Relaxed point defects in Co2Sn3Se3 (R-3)

Each is one defect in a periodic cell, named by the atoms that it adds and removes. Nearby atoms may have rearranged, and its site needn't be the most stable one. Unless it was free, the lattice is the bulk crystal's, which may come from another functional.

One Co vacancy (Co15Se24Sn24, charge -1, atomic moments summing to 1.9 μB), relaxed in r2SCAN:
63
Lattice="6.1776 -3.5666 10.0518 -6.1776 -3.5666 10.0518 0 -7.1333 -10.0518" pbc="T T T"
Co 0.03 -7.118 -6.369
Sn 1.054 -8.863 -4.946
Sn -2.031 -7.18 -4.949
Sn 0.979 -5.335 -4.906
Se -2.101 -9.46 -3.471
Se -0.971 -4.13 -3.424
Se 0.938 -10.048 -1.631
Se -3.047 -6.488 -1.586
Se 2.092 -4.814 -1.563
Co 3.068 -8.961 -1.407
Co -3.121 -8.89 -1.393
Co 0.019 -3.535 -1.355
Sn -0.983 -8.91 -0.098
Sn 2.036 -7.095 -0.082
Sn -1.07 -5.397 -0.074
Sn 3.138 -10.182 0.855
Sn -4.151 -8.415 0.86
Sn 0.963 -2.882 0.898
Co -0.001 -7.14 1.366
Se -4.06 -10.561 2.526
Se 5.01 -8.983 2.485
Se -2.089 -7.269 2.521
Se 0.94 -5.277 2.518
Se 1.133 -8.86 2.552
Se -0.869 -1.865 2.557
Se 2.073 -11.875 3.474
Co -3.104 -5.388 3.629
Co 3.065 -5.327 3.633
Co 0.03 -10.674 3.662
Sn -0.967 -4.219 4.144
Sn -2.021 -9.405 4.185
Sn 3.002 -7.753 4.16
Sn 0.969 -10.034 5.889
Sn -2.992 -6.513 5.885
Sn 2.01 -4.854 5.863
Co -3.055 -8.93 6.425
Co 3.106 -8.888 6.404
Co -0.042 -3.573 6.39
Se -3.114 -11.33 6.573
Se 0.931 -12.405 7.546
Se -0.946 -9.01 7.546
Se 2.069 -7.025 7.502
Se -1.142 -5.383 7.534
Se 4.069 -3.692 7.481
Se -5.03 -5.299 7.568
Co 0.014 -7.136 8.692
Sn -0.975 -11.39 9.202
Sn 4.076 -5.836 9.221
Sn -3.183 -4.178 9.202
Sn 1.061 -5.272 10.079
Sn 1.074 -8.876 10.156
Sn -2.01 -7.18 10.153
Co -0.042 -10.723 11.437
Co -3.05 -5.311 11.443
Se -2.085 -9.46 11.622
Se 3.073 -7.852 11.578
Se -0.933 -4.153 11.626
Se 0.96 -10.118 13.497
Se -3.044 -6.48 13.511
Sn 2.022 -7.05 14.934
Sn -0.972 -8.917 14.972
Sn -1.057 -5.384 14.987
Co 0.002 -7.13 16.425

One Co vacancy (Co15Se24Sn24, charge -3), relaxed in r2SCAN:
63
Lattice="6.1776 -3.5666 10.0518 -6.1776 -3.5666 10.0518 0 -7.1333 -10.0518" pbc="T T T"
Co 0.024 -7.112 -6.362
Sn -2.047 -7.177 -4.962
Sn 1.043 -8.862 -4.945
Sn 0.973 -5.331 -4.902
Se -2.096 -9.458 -3.467
Se 0.952 -10.053 -1.63
Se -3.053 -6.48 -1.588
Se 2.092 -4.825 -1.556
Co -3.117 -8.888 -1.388
Co 3.067 -8.943 -1.425
Co 0.019 -3.541 -1.369
Sn -0.969 -8.924 -0.098
Sn 2.039 -7.137 -0.075
Sn -1.067 -5.389 -0.083
Sn 3.231 -10.302 0.756
Sn -4.152 -8.403 0.858
Sn 0.948 -2.885 0.885
Co -0.01 -7.135 1.365
Se -3.103 -4.293 1.553
Se -4.078 -10.556 2.521
Se 5.003 -8.958 2.479
Se -2.093 -7.271 2.523
Se 0.937 -5.28 2.514
Se 1.141 -8.857 2.552
Se -0.861 -1.897 2.596
Se 2.063 -11.898 3.489
Co -3.102 -5.398 3.645
Co 3.066 -5.32 3.629
Co 0.021 -10.68 3.664
Sn 2.996 -7.754 4.146
Sn -2.024 -9.411 4.189
Sn -0.961 -4.223 4.156
Sn 0.96 -10.024 5.878
Sn -2.989 -6.51 5.901
Sn 2.005 -4.858 5.865
Co -3.055 -8.928 6.428
Co 3.095 -8.889 6.395
Co -0.045 -3.569 6.393
Se -3.109 -11.329 6.563
Se 5.197 -7.69 6.631
Se 0.928 -12.405 7.548
Se -0.943 -9 7.542
Se 2.061 -7.017 7.491
Se 4.062 -3.696 7.46
Se -1.139 -5.373 7.553
Se -5.043 -5.298 7.568
Co 0.005 -7.123 8.69
Sn -0.989 -11.399 9.212
Sn -3.192 -4.178 9.201
Sn 4.144 -5.782 9.291
Sn -2.014 -7.168 10.145
Sn 1.12 -5.29 10.113
Sn 1.068 -8.852 10.157
Co -0.032 -10.701 11.435
Co -3.08 -5.308 11.438
Se -2.085 -9.45 11.618
Se -0.95 -4.157 11.609
Se 0.958 -10.11 13.502
Se -3.051 -6.478 13.504
Sn 2.02 -7.044 14.938
Sn -0.983 -8.91 14.973
Sn -1.064 -5.381 14.986
Co 0.001 -7.127 16.413

One Co vacancy (Co15Se24Sn24, charge -2, atomic moments summing to 1 μB), relaxed in r2SCAN:
63
Lattice="6.1776 -3.5666 10.0518 -6.1776 -3.5666 10.0518 0 -7.1333 -10.0518" pbc="T T T"
Co 0.029 -7.109 -6.351
Sn 1.045 -8.866 -4.938
Sn -2.04 -7.167 -4.945
Sn 0.973 -5.327 -4.896
Se -2.101 -9.458 -3.471
Se -0.979 -4.121 -3.417
Se 0.931 -10.055 -1.639
Se -3.055 -6.484 -1.583
Se 2.092 -4.826 -1.554
Co 3.066 -8.966 -1.427
Co -3.123 -8.891 -1.391
Co 0.023 -3.547 -1.361
Sn -0.978 -8.92 -0.101
Sn 2.04 -7.13 -0.08
Sn -1.065 -5.398 -0.084
Sn 3.264 -10.322 0.754
Sn -4.155 -8.414 0.859
Sn 0.955 -2.895 0.898
Co -0.001 -7.146 1.364
Se -4.075 -10.557 2.53
Se 4.996 -8.983 2.478
Se 1.143 -8.872 2.545
Se -2.093 -7.269 2.516
Se 0.939 -5.288 2.516
Se -0.849 -1.9 2.612
Se 2.079 -11.867 3.474
Co -3.107 -5.386 3.624
Co 3.063 -5.326 3.631
Co 0.027 -10.672 3.662
Sn -0.963 -4.23 4.148
Sn -2.024 -9.406 4.185
Sn 2.988 -7.757 4.154
Sn 0.963 -10.019 5.881
Sn -2.998 -6.509 5.884
Sn 2.003 -4.865 5.868
Co -3.054 -8.925 6.427
Co 3.095 -8.874 6.412
Co -0.052 -3.579 6.387
Se -3.109 -11.324 6.568
Se 4.058 -3.689 7.444
Se 0.93 -12.401 7.54
Se -0.945 -8.997 7.547
Se 2.082 -6.999 7.54
Se -1.148 -5.383 7.54
Se -5.04 -5.298 7.565
Co 0.004 -7.122 8.698
Sn -0.982 -11.394 9.195
Sn -3.197 -4.18 9.203
Sn 4.197 -5.729 9.31
Sn 1.054 -5.271 10.11
Sn 1.064 -8.864 10.157
Sn -2.015 -7.168 10.153
Co -0.045 -10.721 11.432
Co -3.08 -5.31 11.446
Se -2.088 -9.457 11.62
Se 3.078 -7.844 11.571
Se -0.963 -4.148 11.616
Se 0.955 -10.117 13.493
Se -3.054 -6.48 13.512
Sn 2.023 -7.042 14.925
Sn -0.979 -8.915 14.969
Sn -1.06 -5.379 14.979
Co 0.003 -7.123 16.408

One Sn vacancy (Co16Se24Sn23, charge +2, atomic moments summing to 1.9 μB), loosely relaxed in r2SCAN:
63
Lattice="6.1776 -3.5666 10.0518 -6.1776 -3.5666 10.0518 0 -7.1333 -10.0518" pbc="T T T"
Co -0.061 -7.069 -6.522
Sn -2.05 -7.192 -4.951
Sn 0.959 -5.338 -4.968
Se 3.057 -7.798 -3.502
Se -2.103 -9.433 -3.438
Se -0.953 -4.151 -3.446
Se -3.066 -6.487 -1.556
Se 2.082 -4.818 -1.586
Se 0.934 -10.143 -1.521
Co 3.033 -8.935 -1.487
Co -3.134 -8.878 -1.373
Co 0.043 -3.565 -1.388
Sn -0.989 -8.917 -0.073
Sn 2.005 -7.079 -0.11
Sn -1.066 -5.4 -0.086
Sn 3.175 -10.076 0.848
Sn -4.155 -8.44 0.9
Sn 0.963 -2.916 0.879
Co -0.003 -7.131 1.378
Se 1.152 -8.865 2.537
Se 4.991 -8.903 2.49
Se -2.089 -7.254 2.526
Se 0.935 -5.263 2.526
Se -0.933 -1.853 2.51
Se -4.069 -10.624 2.572
Co 0.046 -10.685 3.635
Co -3.097 -5.376 3.636
Co 3.082 -5.294 3.597
Sn -2.016 -9.43 4.166
Sn 2.974 -7.723 4.195
Sn -0.953 -4.211 4.198
Sn 2.029 -4.723 5.849
Sn 0.972 -10.045 5.887
Sn -3.019 -6.531 5.888
Co -3.078 -9 6.413
Co 3.11 -8.885 6.427
Co -0.116 -3.597 6.499
Se -0.946 -9.009 7.532
Se 2.124 -6.991 7.522
Se 4.088 -3.7 7.518
Se 0.939 -12.418 7.555
Se -1.221 -5.425 7.568
Se -5.036 -5.302 7.57
Co 0.02 -7.121 8.621
Sn -0.957 -11.364 9.163
Sn 4.169 -5.838 9.193
Sn -3.218 -4.173 9.223
Sn 1.07 -8.869 10.145
Sn -2.043 -7.228 10.103
Sn 0.976 -5.358 10.162
Co -0.044 -10.709 11.434
Co 3.127 -5.375 11.442
Co -3.043 -5.364 11.467
Se -2.11 -9.506 11.576
Se 3.059 -7.776 11.625
Se -0.949 -4.137 11.625
Se -2.774 -6.605 13.366
Se 0.963 -10.11 13.489
Se 2.089 -4.809 13.502
Sn -0.96 -8.933 14.995
Sn 2.022 -7.077 14.982
Sn -1.06 -5.392 15.001
Co 0.001 -7.138 16.449

One Sn vacancy (Co16Se24Sn23, charge +4), relaxed in r2SCAN:
63
Lattice="6.1776 -3.5666 10.0518 -6.1776 -3.5666 10.0518 0 -7.1333 -10.0518" pbc="T T T"
Co -0.029 -7.147 -6.492
Sn 1.058 -8.91 -4.98
Sn -2.052 -7.198 -4.95
Sn 0.977 -5.392 -4.917
Se 3.024 -7.788 -3.478
Se -0.957 -4.171 -3.46
Se 0.979 -10.129 -1.561
Se -3.048 -6.488 -1.56
Se 2.094 -4.81 -1.576
Co -3.112 -8.893 -1.417
Co 3.021 -8.937 -1.4
Co 0.042 -3.581 -1.413
Sn -0.973 -8.911 -0.073
Sn 2.04 -7.027 -0.068
Sn -1.08 -5.374 -0.072
Sn -4.184 -8.463 0.833
Sn 1.002 -2.925 0.834
Sn 3.142 -10.013 0.897
Co -0.013 -7.062 1.478
Se -3.063 -4.185 1.585
Se -0.898 -1.579 2.223
Se -4.054 -10.588 2.525
Se 4.999 -8.888 2.545
Se -2.151 -7.322 2.488
Se 0.974 -5.276 2.5
Se 1.127 -8.856 2.567
Co 0.062 -10.712 3.632
Co -3.196 -5.461 3.566
Co 2.993 -5.304 3.612
Sn -2.006 -9.441 4.186
Sn 2.962 -7.731 4.2
Sn 0.966 -10.049 5.915
Sn -3.004 -6.531 5.87
Sn 2.016 -4.837 5.931
Co -3.053 -8.963 6.43
Co 3.119 -8.887 6.432
Co -0.06 -3.561 6.527
Se -2.092 -2.335 6.569
Se 2.09 -7.027 7.527
Se -1.13 -5.41 7.532
Se -5.025 -5.328 7.544
Se 4.093 -3.67 7.541
Se 0.935 -12.416 7.554
Se -0.931 -9.003 7.551
Co 0.015 -7.137 8.678
Sn 4.151 -5.866 9.145
Sn -0.966 -11.365 9.194
Sn -3.175 -4.2 9.18
Sn 1.09 -8.865 10.149
Sn -2 -7.185 10.158
Sn 1.001 -5.365 10.164
Co -0.032 -10.693 11.462
Co -3.047 -5.319 11.451
Co 3.188 -5.336 11.465
Se -2.072 -9.461 11.63
Se -0.946 -4.145 11.623
Se 0.958 -10.144 13.506
Se -3.059 -6.478 13.51
Se 2.106 -4.808 13.506
Sn -1.002 -8.926 15
Sn 2.02 -7.115 14.963
Sn -1.051 -5.419 14.979
Co 0.001 -7.14 16.466

One Sn vacancy (Co16Se24Sn23, charge -2, atomic moments summing to 1.9 μB), loosely relaxed in r2SCAN:
63
Lattice="6.1776 -3.5666 10.0518 -6.1776 -3.5666 10.0518 0 -7.1333 -10.0518" pbc="T T T"
Co -0.034 -7.102 -6.466
Sn -1.976 -7.179 -4.907
Sn 0.978 -5.457 -4.882
Se 2.937 -7.838 -3.552
Se -2.107 -9.442 -3.439
Se -0.956 -4.159 -3.447
Se 0.96 -10.099 -1.57
Se -3.046 -6.481 -1.562
Se 2.09 -4.815 -1.576
Co -3.13 -8.887 -1.365
Co 3.073 -8.944 -1.406
Co 0.033 -3.557 -1.379
Sn -0.979 -8.926 -0.084
Sn 2.022 -7.092 -0.115
Sn -1.043 -5.4 -0.088
Sn 3.195 -10.079 0.839
Sn -4.168 -8.436 0.886
Sn 0.978 -2.898 0.87
Co 0.002 -7.138 1.366
Se 1.152 -8.882 2.536
Se 4.999 -8.919 2.457
Se -2.086 -7.266 2.53
Se 0.951 -5.265 2.523
Se -0.919 -1.868 2.511
Se -4.066 -10.603 2.559
Co 0.035 -10.701 3.643
Co -3.086 -5.369 3.642
Co 3.085 -5.349 3.613
Sn -2.018 -9.441 4.199
Sn 2.998 -7.745 4.176
Sn -0.943 -4.187 4.181
Sn 2.02 -4.712 5.797
Sn 0.976 -10.048 5.879
Sn -3.002 -6.541 5.876
Co -3.053 -8.963 6.421
Co 3.104 -8.89 6.414
Co -0.093 -3.585 6.465
Se -0.935 -9.009 7.53
Se 2.081 -6.967 7.489
Se 4.088 -3.675 7.532
Se 0.937 -12.404 7.551
Se -1.194 -5.431 7.554
Se -5.037 -5.305 7.558
Co 0.005 -7.142 8.697
Sn -0.983 -11.35 9.163
Sn 4.137 -5.853 9.164
Sn -3.194 -4.187 9.2
Sn 1.069 -8.868 10.134
Sn -2.018 -7.185 10.148
Sn 0.989 -5.354 10.142
Co -0.035 -10.692 11.417
Co 3.134 -5.38 11.432
Co -3.058 -5.326 11.423
Se -2.09 -9.465 11.594
Se 3.071 -7.789 11.617
Se -0.953 -4.156 11.627
Se 0.967 -10.12 13.497
Se -2.974 -6.523 13.481
Se 2.093 -4.815 13.503
Sn -0.967 -8.906 14.958
Sn 2.016 -7.082 14.977
Sn -1.145 -5.384 15.008
Co -0.004 -7.127 16.438

One Sn vacancy (Co16Se24Sn23, charge -4), relaxed in r2SCAN:
63
Lattice="6.1776 -3.5666 10.0518 -6.1776 -3.5666 10.0518 0 -7.1333 -10.0518" pbc="T T T"
Co -0.09 -7.028 -6.534
Sn -1.907 -7.169 -4.89
Sn 0.954 -5.588 -4.85
Se -2.067 -9.468 -3.454
Se 2.973 -7.852 -3.548
Se -0.946 -4.152 -3.451
Se 0.932 -10.117 -1.623
Se -3.039 -6.48 -1.56
Se 2.091 -4.825 -1.577
Co 3.075 -8.953 -1.404
Co -3.118 -8.888 -1.377
Co 0.037 -3.562 -1.372
Sn -0.972 -8.927 -0.096
Sn 2.02 -7.103 -0.12
Sn -1.039 -5.395 -0.083
Sn 3.193 -10.077 0.836
Sn -4.158 -8.441 0.89
Sn 0.963 -2.878 0.879
Co 0.004 -7.137 1.361
Se 1.147 -8.875 2.546
Se 4.994 -8.9 2.457
Se -2.082 -7.256 2.534
Se 0.946 -5.257 2.526
Se -0.91 -1.825 2.538
Se -4.122 -10.616 2.578
Co 0.03 -10.697 3.648
Co -3.082 -5.356 3.642
Co 3.083 -5.345 3.611
Sn -2.042 -9.45 4.185
Sn 2.998 -7.731 4.188
Sn -0.931 -4.158 4.214
Sn 1.956 -4.675 5.767
Sn 0.998 -10.043 5.87
Sn -3.016 -6.555 5.86
Co -3.049 -8.976 6.416
Co 3.115 -8.88 6.418
Co -0.146 -3.69 6.506
Se 0.949 -12.403 7.548
Se -0.929 -9.007 7.524
Se 2.093 -6.954 7.506
Se -1.199 -5.449 7.547
Se 4.086 -3.685 7.54
Se -5.041 -5.308 7.564
Co 0.004 -7.146 8.705
Sn -0.979 -11.354 9.161
Sn 4.148 -5.851 9.176
Sn -3.191 -4.189 9.193
Sn 1.078 -8.859 10.142
Sn -2.02 -7.174 10.149
Sn 0.988 -5.347 10.14
Co -0.033 -10.683 11.403
Co 3.133 -5.375 11.43
Co -3.064 -5.312 11.421
Se -2.095 -9.472 11.591
Se 3.083 -7.779 11.625
Se -0.966 -4.145 11.631
Se 0.964 -10.099 13.488
Se -2.946 -6.517 13.465
Se 2.091 -4.82 13.503
Sn -0.968 -8.906 14.953
Sn 2.03 -7.08 14.99
Sn -1.125 -5.389 15.008
Co -0.003 -7.13 16.442

One Sn vacancy (Co16Se24Sn23, charge +3, atomic moments summing to 1 μB), relaxed in r2SCAN:
63
Lattice="6.1776 -3.5666 10.0518 -6.1776 -3.5666 10.0518 0 -7.1333 -10.0518" pbc="T T T"
Co -0.015 -7.131 -6.478
Sn 1.048 -8.913 -4.991
Sn -2.046 -7.205 -4.959
Sn 0.978 -5.383 -4.916
Se 3.021 -7.789 -3.482
Se -0.954 -4.165 -3.452
Se 0.99 -10.128 -1.567
Se -3.04 -6.49 -1.561
Se 2.089 -4.806 -1.573
Co -3.108 -8.893 -1.419
Co 3.034 -8.938 -1.403
Co 0.046 -3.567 -1.402
Sn -0.971 -8.912 -0.09
Sn 2.034 -7.036 -0.072
Sn -1.068 -5.372 -0.072
Sn -4.191 -8.463 0.826
Sn 3.153 -10.023 0.888
Sn 0.995 -2.932 0.862
Co -0.009 -7.07 1.47
Se -0.889 -1.607 2.246
Se -4.052 -10.588 2.524
Se 5.003 -8.898 2.535
Se -2.167 -7.324 2.496
Se 0.932 -5.229 2.54
Se 1.139 -8.86 2.571
Co 0.054 -10.702 3.635
Co -3.206 -5.465 3.576
Co 3.02 -5.302 3.62
Sn -2.014 -9.441 4.188
Sn 2.971 -7.723 4.195
Sn 0.971 -10.047 5.906
Sn -3.015 -6.529 5.876
Sn 2.014 -4.843 5.906
Co -3.059 -8.959 6.431
Co 3.124 -8.893 6.426
Co -0.053 -3.566 6.526
Se -2.09 -2.342 6.563
Se -0.933 -9.002 7.543
Se 2.1 -7.025 7.531
Se -1.131 -5.413 7.527
Se 4.085 -3.674 7.532
Se 0.938 -12.412 7.555
Se -5.024 -5.313 7.559
Co 0.015 -7.136 8.674
Sn -0.97 -11.363 9.192
Sn 4.154 -5.86 9.158
Sn -3.177 -4.194 9.187
Sn 1.085 -8.865 10.146
Sn -2.008 -7.191 10.155
Sn 0.998 -5.36 10.151
Co -0.034 -10.694 11.447
Co -3.047 -5.323 11.448
Co 3.173 -5.346 11.461
Se -2.076 -9.46 11.632
Se 3.101 -7.764 11.634
Se -0.94 -4.155 11.629
Se 0.943 -10.143 13.506
Se -3.047 -6.483 13.507
Se 2.102 -4.813 13.51
Sn -0.995 -8.921 15.003
Sn 2.02 -7.114 14.962
Sn -1.045 -5.415 14.977
Co 0.003 -7.137 16.461

One Sn vacancy (Co16Se24Sn23, charge +1, atomic moments summing to 1 μB), loosely relaxed in r2SCAN:
63
Lattice="6.1776 -3.5666 10.0518 -6.1776 -3.5666 10.0518 0 -7.1333 -10.0518" pbc="T T T"
Co -0.064 -7.06 -6.512
Sn -2.059 -7.192 -4.95
Sn 0.964 -5.329 -4.966
Se 3.052 -7.804 -3.521
Se -2.093 -9.435 -3.442
Se -0.962 -4.146 -3.448
Se -3.061 -6.487 -1.555
Se 2.077 -4.821 -1.587
Se 0.933 -10.152 -1.515
Co 3.03 -8.938 -1.489
Co -3.131 -8.888 -1.374
Co 0.035 -3.56 -1.387
Sn -0.989 -8.918 -0.073
Sn 2.007 -7.077 -0.107
Sn -1.064 -5.398 -0.087
Sn 3.179 -10.081 0.847
Sn -4.156 -8.441 0.892
Sn 0.964 -2.905 0.868
Co -0.003 -7.131 1.374
Se 1.155 -8.866 2.534
Se 4.987 -8.897 2.497
Se -2.091 -7.256 2.525
Se 0.936 -5.257 2.516
Se -0.923 -1.847 2.504
Se -4.068 -10.615 2.575
Co 0.044 -10.681 3.639
Co -3.087 -5.375 3.645
Co 3.079 -5.296 3.599
Sn -2.013 -9.42 4.172
Sn 2.969 -7.72 4.197
Sn -0.944 -4.202 4.193
Sn 2.017 -4.741 5.843
Sn 0.963 -10.036 5.891
Sn -2.997 -6.529 5.894
Co -3.077 -8.991 6.413
Co 3.1 -8.881 6.423
Co -0.1 -3.6 6.485
Se -0.947 -8.994 7.54
Se 2.072 -6.978 7.504
Se 4.086 -3.705 7.518
Se 0.939 -12.415 7.556
Se -1.191 -5.444 7.562
Se -5.03 -5.309 7.566
Co 0.001 -7.15 8.696
Sn -0.961 -11.35 9.165
Sn 4.135 -5.863 9.174
Sn -3.176 -4.197 9.199
Sn 1.076 -8.867 10.148
Sn -2.041 -7.219 10.115
Sn 0.972 -5.387 10.176
Co -0.04 -10.711 11.433
Co 3.133 -5.375 11.436
Co -3.051 -5.353 11.467
Se -2.109 -9.504 11.578
Se 3.072 -7.782 11.63
Se -0.951 -4.132 11.626
Se -2.777 -6.6 13.363
Se 0.967 -10.099 13.484
Se 2.086 -4.813 13.498
Sn -0.962 -8.929 14.99
Sn 2.028 -7.081 14.984
Sn -1.066 -5.39 15.002
Co 0.002 -7.136 16.449

One Sn vacancy (Co16Se24Sn23, charge -1, atomic moments summing to 2.9 μB), loosely relaxed in r2SCAN:
63
Lattice="6.1776 -3.5666 10.0518 -6.1776 -3.5666 10.0518 0 -7.1333 -10.0518" pbc="T T T"
Co -0.041 -7.099 -6.471
Sn -1.98 -7.178 -4.901
Sn 0.975 -5.453 -4.889
Se 2.926 -7.857 -3.575
Se -2.109 -9.443 -3.442
Se -0.956 -4.157 -3.443
Se 0.953 -10.101 -1.567
Se -3.055 -6.479 -1.561
Se 2.08 -4.823 -1.585
Co -3.131 -8.888 -1.365
Co 3.063 -8.949 -1.419
Co 0.033 -3.557 -1.378
Sn -0.983 -8.915 -0.088
Sn 2.007 -7.104 -0.125
Sn -1.058 -5.397 -0.087
Sn 3.184 -10.074 0.838
Sn -4.173 -8.433 0.882
Sn 0.96 -2.909 0.877
Co -0.003 -7.131 1.366
Se 1.153 -8.861 2.546
Se 4.991 -8.915 2.456
Se -2.094 -7.26 2.529
Se 0.943 -5.262 2.519
Se -0.927 -1.868 2.518
Se -4.075 -10.597 2.564
Co 0.04 -10.688 3.645
Co -3.099 -5.369 3.644
Co 3.09 -5.295 3.6
Sn -2.015 -9.427 4.195
Sn 3.009 -7.735 4.173
Sn -0.954 -4.196 4.188
Sn 2.027 -4.715 5.835
Sn 0.981 -10.034 5.882
Sn -3.01 -6.545 5.877
Co -3.057 -8.973 6.415
Co 3.103 -8.875 6.417
Co -0.097 -3.591 6.468
Se -0.94 -9.014 7.526
Se 2.077 -6.965 7.492
Se 4.086 -3.681 7.544
Se 0.94 -12.404 7.56
Se -1.199 -5.431 7.552
Se -5.033 -5.306 7.57
Co 0.001 -7.139 8.69
Sn -0.991 -11.357 9.157
Sn 4.14 -5.852 9.176
Sn -3.178 -4.191 9.2
Sn 1.062 -8.865 10.138
Sn -2.042 -7.213 10.106
Sn 0.981 -5.355 10.147
Co -0.046 -10.695 11.414
Co 3.128 -5.377 11.437
Co -3.051 -5.348 11.463
Se -2.108 -9.495 11.57
Se 3.062 -7.786 11.622
Se -0.949 -4.129 11.627
Se -2.757 -6.593 13.361
Se 0.957 -10.12 13.492
Se 2.092 -4.809 13.507
Sn -0.95 -8.927 14.992
Sn 2.01 -7.078 14.98
Sn -1.109 -5.346 15.063
Co -0.003 -7.129 16.456

One Sn vacancy (Co16Se24Sn23, charge -3, atomic moments summing to 0.9 μB), loosely relaxed in r2SCAN:
63
Lattice="6.1776 -3.5666 10.0518 -6.1776 -3.5666 10.0518 0 -7.1333 -10.0518" pbc="T T T"
Co -0.038 -7.097 -6.465
Sn -1.981 -7.184 -4.902
Sn 0.977 -5.458 -4.883
Se 2.94 -7.84 -3.553
Se -2.056 -9.451 -3.441
Se -0.958 -4.16 -3.447
Se 0.938 -10.118 -1.621
Se -3.047 -6.482 -1.558
Se 2.09 -4.823 -1.576
Co -3.116 -8.89 -1.374
Co 3.071 -8.949 -1.41
Co 0.033 -3.567 -1.378
Sn -0.968 -8.934 -0.093
Sn 2.018 -7.102 -0.12
Sn -1.044 -5.398 -0.083
Sn 3.188 -10.081 0.83
Sn -4.157 -8.432 0.879
Sn 0.973 -2.887 0.865
Co 0.003 -7.139 1.362
Se 1.148 -8.875 2.546
Se 4.994 -8.919 2.453
Se -2.082 -7.261 2.534
Se 0.947 -5.258 2.52
Se -0.923 -1.854 2.496
Se -4.068 -10.599 2.556
Co -3.081 -5.362 3.648
Co 3.084 -5.346 3.61
Co 0.034 -10.7 3.65
Sn -2.021 -9.441 4.198
Sn 2.987 -7.733 4.191
Sn -0.924 -4.178 4.218
Sn 1.964 -4.666 5.772
Sn 0.98 -10.044 5.883
Sn -2.998 -6.542 5.878
Co -3.052 -8.967 6.418
Co 3.103 -8.886 6.419
Co -0.141 -3.671 6.501
Se 0.948 -12.402 7.548
Se -0.934 -9.009 7.533
Se 2.089 -6.956 7.501
Se -1.186 -5.438 7.546
Se 4.085 -3.684 7.537
Se -5.04 -5.308 7.563
Co 0.005 -7.146 8.702
Sn -0.983 -11.358 9.164
Sn 4.139 -5.858 9.168
Sn -3.182 -4.193 9.188
Sn 1.072 -8.861 10.142
Sn -2.014 -7.178 10.15
Sn 0.989 -5.344 10.13
Co -0.031 -10.695 11.414
Co 3.125 -5.379 11.429
Co -3.058 -5.317 11.417
Se -2.091 -9.465 11.592
Se 3.076 -7.788 11.628
Se -0.953 -4.154 11.631
Se 0.966 -10.113 13.498
Se -2.96 -6.517 13.465
Se 2.091 -4.817 13.503
Sn -0.976 -8.896 14.96
Sn 2.032 -7.08 14.995
Sn -1.142 -5.387 15.01
Co -0.005 -7.125 16.445

One Se vacancy (Co16Se23Sn24, charge +2), relaxed in r2SCAN:
63
Lattice="6.1776 -3.5666 10.0518 -6.1776 -3.5666 10.0518 0 -7.1333 -10.0518" pbc="T T T"
Co -0.012 -7.121 -6.404
Sn 1.028 -8.858 -4.932
Sn -2.024 -7.204 -4.93
Sn 0.983 -5.343 -4.949
Se 3.022 -7.761 -3.45
Se -0.962 -4.164 -3.471
Se -2.097 -9.459 -3.443
Se 0.953 -10.101 -1.573
Se -3.045 -6.497 -1.571
Se 2.091 -4.848 -1.564
Co -3.102 -8.885 -1.374
Co 3.08 -8.937 -1.399
Co 0.045 -3.569 -1.402
Sn -0.955 -8.892 -0.061
Sn -1.085 -5.368 -0.104
Sn 2.031 -7.124 -0.012
Sn 3.436 -10.201 0.671
Sn 0.974 -2.872 0.838
Sn -4.164 -8.423 0.859
Co -0.059 -7.037 1.38
Se -4.084 -10.57 2.511
Se 5.016 -8.965 2.467
Se -2.087 -7.224 2.524
Se 0.898 -5.256 2.527
Se -0.934 -1.87 2.501
Se 2.097 -11.842 3.398
Se 3.1 -2.921 3.463
Co -3.117 -5.358 3.633
Co 3.041 -5.339 3.622
Co -0.012 -10.812 3.68
Sn -2.029 -9.442 4.173
Sn -0.983 -4.222 4.179
Sn 3.117 -7.684 4.283
Sn 0.945 -10.071 5.895
Sn -3.006 -6.508 5.887
Sn 1.991 -4.85 5.877
Co -3.065 -8.943 6.418
Co 3.089 -8.916 6.426
Co -0.049 -3.567 6.421
Se -0.94 -8.988 7.52
Se 2.077 -7.022 7.532
Se -1.153 -5.39 7.519
Se 4.073 -3.699 7.506
Se 0.951 -12.408 7.567
Se -5.03 -5.307 7.553
Co -0.001 -7.131 8.677
Sn 4.145 -5.883 9.139
Sn -0.959 -11.323 9.167
Sn -3.166 -4.177 9.197
Sn 1.047 -8.855 10.149
Sn -2.026 -7.181 10.141
Sn 0.98 -5.334 10.13
Co -0.044 -10.703 11.438
Co 3.145 -5.379 11.403
Co -3.061 -5.309 11.444
Se -2.094 -9.45 11.614
Se 3.045 -7.77 11.611
Se -0.923 -4.166 11.669
Se 0.963 -10.105 13.486
Sn -0.949 -8.898 14.952
Sn 2.025 -7.035 14.974
Sn -1.127 -5.417 15.039
Co -0.004 -7.133 16.445
